Computed properties of Ti2Nb2SeS (Imma)

This crystal was modelled from TiNbSe (P4/nmm; itself a constructed crystal) by replacing 50% of the Se by S in an ordered pattern.

The geometry is from r2SCAN+D3(BJ) (500 eV cutoff) under symmetry constraints. Values from the hybrid HSE06+D3(BJ) and rVV10 follow a separate relaxation.

Computing times, on virtual CPUs of a shared AMD EPYC server
Method | k-points | One run
r2SCAN+D3(BJ) | 6×6×6 | 90 s on 1 CPU
rVV10 | 6×6×6 | 63 s on 1 CPU
r2SCAN+SOC | 6×6×6 | 1.9 min on 2 CPUs
HSE06+D3(BJ) | 6×6×6 | 65 s on 8 CPUs
One run is the wall time to compute the 12-atom cell from scratch, at fixed geometry with those k-points, plus any analysis of its bands, orbitals and charges, which differs between methods.

The formation energy's elemental references include the S8 molecule. HSE06+D3(BJ): In tests on layered crystals, this functional made a layer's own lattice about 1% too small, and put the layers about 3% too close. HSE06+D3(BJ) tends to make a metal's bands too wide and its moments too large, so a GGA is often nearer to measurement. The density of states is a broadened average over interpolated bands, and can be 20% or more from the value at the Fermi level itself.

The crystal is orthorhombic (Imma). Its primitive cell in extended XYZ format, in Å:
12
Lattice="-3.3216 3.3216 0 -3.3275 -3.3275 0 3.3245 0.0029 9.5084" pbc="T T T"
Ti -4.987 -0.004 2.481
Ti -1.662 -0.001 2.48
Ti 0.001 1.662 7.028
Ti -0.001 -1.662 7.027
Se 1.662 0.001 5.984
Se -3.323 1.659 3.525
S -1.662 -0.001 6.201
S -3.326 -1.665 3.307
Nb 1.662 0.001 8.754
Nb -1.662 -0.001 8.779
Nb -3.326 -1.665 0.73
Nb -3.323 1.659 0.755

Property | r2SCAN+D3(BJ) | HSE06+D3(BJ) | rVV10
Formation energy (eV/atom) | −0.975 | −1.006 | −0.825
Volume per atom (Å³) | 17.52 | 16.17 | 18.50
Bulk modulus (GPa) | n/a | n/a | 68
Density of states within 0.4 eV of E_F (states/eV per atom) | 0.59 | 0.43 | 0.67

It has no band gap in r2SCAN+D3(BJ), and the states at the Fermi level are mainly Nb d and Ti d. It has none in HSE06+D3(BJ) either. The tight-binding model GFN1-xTB has no result, as it relaxes the crystal to another structure.

At 0 K, r2SCAN+D3(BJ) finds no imaginary vibration at the zone centre. Its r2SCAN+D3(BJ) energy of mixing from TiNbSe and TiNbS in the P4/nmm structure is +7 meV/atom.